Relaxed structures from a DFT study of these cases:
- a 2-atom Rh cluster on monolayer 1T-PtSe2
- a single Rh adatom on monolayer 1T-PtSe2
- a 3-atom Rh cluster on monolayer 1T-PtSe2
- a 4-atom Rh cluster on monolayer 1T-PtSe2
- a 5-atom Rh cluster on monolayer 1T-PtSe2
- a 6-atom Rh cluster on monolayer 1T-PtSe2

They can include metastable forms and reference structures, such as a clean host or a free molecule. Learned potentials proposed many of the starting structures, and made any amorphous part.

A slab (Pt16Rh6Se32, net moment 2.5 μB), relaxed in rev-vdW-DF2:
54
Lattice="14.8747 0 0 7.4374 12.8819 0 0 0 21.3984" pbc="T T F"
Se 3.73 2.221 1.923
Se 5.595 5.535 1.938
Se 15.011 8.491 1.938
Se 20.298 11.737 1.935
Se 9.226 11.78 1.925
Se 13.073 11.76 1.928
Se 7.481 2.15 2.047
Se 14.853 2.18 2.045
Se 16.731 5.425 2.024
Se 7.391 8.557 2.026
Se 11.139 8.552 2.049
Se 18.592 8.589 1.96
Se 16.783 11.782 2.027
Se 11.175 2.157 2.146
Se 9.295 5.343 2.145
Se 12.998 5.379 2.145
Pt 3.717 0.001 3.194
Pt 5.587 3.325 3.211
Pt 13.104 9.601 3.217
Pt 22.215 12.835 3.21
Pt 16.743 3.264 3.33
Pt 18.604 6.485 3.342
Pt 9.256 9.647 3.333
Pt 16.766 9.63 3.344
Pt 20.409 9.649 3.342
Pt 14.907 12.854 3.333
Pt 7.416 6.449 3.413
Pt 14.893 6.456 3.413
Pt 18.597 12.859 3.412
Pt 9.293 3.201 3.467
Pt 13.035 3.225 3.463
Pt 11.141 6.453 3.462
Se 5.553 0.85 4.662
Se 9.286 1.03 4.745
Se 13.104 1.012 4.745
Se 2.071 1.172 4.666
Se 7.341 4.249 4.745
Se 3.756 4.28 4.677
Se 14.919 4.304 4.744
Se 5.557 7.537 4.709
Se 9.267 7.545 4.745
Se 16.764 7.521 4.71
Se 13.023 7.617 4.745
Se 14.844 10.713 4.682
Se 18.585 10.706 4.71
Se 7.431 10.775 4.679
Se 10.964 10.873 4.668
Se 11.158 4.294 4.8
Rh 5.135 2.713 5.936
Rh 12.792 10.303 5.934
Rh 8.096 12.76 5.929
Rh 3.031 1.286 6.782
Rh 10.383 11.651 6.783
Rh 12.604 12.838 6.778

A slab (Pt16Rh6Se32), relaxed in PBEsol:
54
Lattice="14.8016 0 0 7.4008 12.8186 0 0 0 21.2933" pbc="T T F"
Se 9.036 11.559 1.831
Se 3.651 2.158 1.931
Se 7.503 2.15 1.921
Se 12.786 11.654 1.918
Se 14.793 2.136 2.028
Se 5.511 5.487 2.025
Se 7.336 8.464 2.02
Se 18.5 8.497 2.042
Se 16.762 11.716 2.04
Se 20.291 11.7 1.976
Se 11.133 2.11 2.093
Se 9.235 5.343 2.094
Se 12.954 5.361 2.118
Se 16.658 5.391 2.121
Se 11.075 8.535 2.1
Se 14.783 8.59 2.159
Pt 10.883 12.741 3.038
Pt 14.734 12.718 3.033
Pt 5.564 3.246 3.158
Pt 7.372 12.758 3.247
Pt 16.652 3.212 3.328
Pt 9.161 9.556 3.315
Pt 20.329 9.586 3.316
Pt 9.285 3.171 3.374
Pt 12.974 3.198 3.376
Pt 7.381 6.416 3.411
Pt 11.093 6.409 3.407
Pt 14.792 6.438 3.427
Pt 18.494 6.433 3.437
Pt 16.703 9.606 3.391
Pt 12.883 9.659 3.422
Pt 18.538 12.803 3.397
Se 5.875 1.239 4.535
Se 13.028 1.043 4.646
Se 1.808 1.082 4.605
Se 7.387 4.183 4.614
Se 7.355 10.667 4.601
Se 10.985 10.837 4.647
Se 3.769 4.135 4.663
Se 11.122 4.267 4.684
Se 14.823 4.269 4.671
Se 5.549 7.506 4.702
Se 9.237 7.478 4.702
Se 12.927 7.514 4.716
Se 16.645 7.491 4.733
Se 18.544 10.665 4.672
Se 14.92 10.855 4.673
Se 9.64 1.252 4.972
Rh 3.978 0.461 5.609
Rh 7.671 0.222 5.752
Rh 12.966 11.252 5.92
Rh 6.637 2.589 6.291
Rh 4.211 2.744 6.579
Rh 5.637 0.597 7.427

A slab (Pt16Rh6Se32), relaxed in rev-vdW-DF2:
54
Lattice="14.8747 0 0 7.4374 12.8819 0 0 0 21.3984" pbc="T T F"
Se 9.096 11.634 1.82
Se 3.671 2.159 1.944
Se 7.537 2.157 1.923
Se 12.837 11.72 1.923
Se 14.867 2.152 2.02
Se 5.538 5.504 1.997
Se 7.366 8.507 1.983
Se 18.595 8.542 2.009
Se 16.842 11.776 2.027
Se 20.392 11.761 1.954
Se 11.189 2.126 2.082
Se 9.283 5.364 2.069
Se 13.021 5.384 2.099
Se 16.736 5.409 2.102
Se 11.133 8.574 2.072
Se 14.855 8.63 2.136
Pt 10.938 12.802 3.102
Pt 14.809 12.777 3.068
Pt 5.594 3.263 3.194
Pt 9.208 9.604 3.311
Pt 20.431 9.635 3.32
Pt 7.411 12.825 3.263
Pt 9.332 3.188 3.395
Pt 13.039 3.217 3.399
Pt 16.733 3.227 3.359
Pt 11.148 6.442 3.413
Pt 7.417 6.45 3.405
Pt 14.865 6.469 3.44
Pt 18.586 6.468 3.433
Pt 12.944 9.702 3.437
Pt 16.785 9.652 3.398
Pt 18.631 12.867 3.412
Se 5.899 1.242 4.591
Se 7.395 10.715 4.635
Se 13.095 1.046 4.694
Se 1.8 1.093 4.681
Se 3.785 4.166 4.719
Se 7.431 4.22 4.667
Se 11.176 4.298 4.733
Se 14.895 4.297 4.727
Se 5.577 7.542 4.73
Se 9.28 7.518 4.73
Se 18.637 10.715 4.711
Se 11.036 10.865 4.711
Se 14.988 10.892 4.732
Se 12.989 7.547 4.76
Se 16.733 7.527 4.771
Se 9.698 1.259 5.026
Rh 3.992 0.477 5.701
Rh 7.715 0.219 5.819
Rh 13.025 11.311 6.024
Rh 6.669 2.598 6.375
Rh 4.224 2.782 6.68
Rh 5.667 0.596 7.537
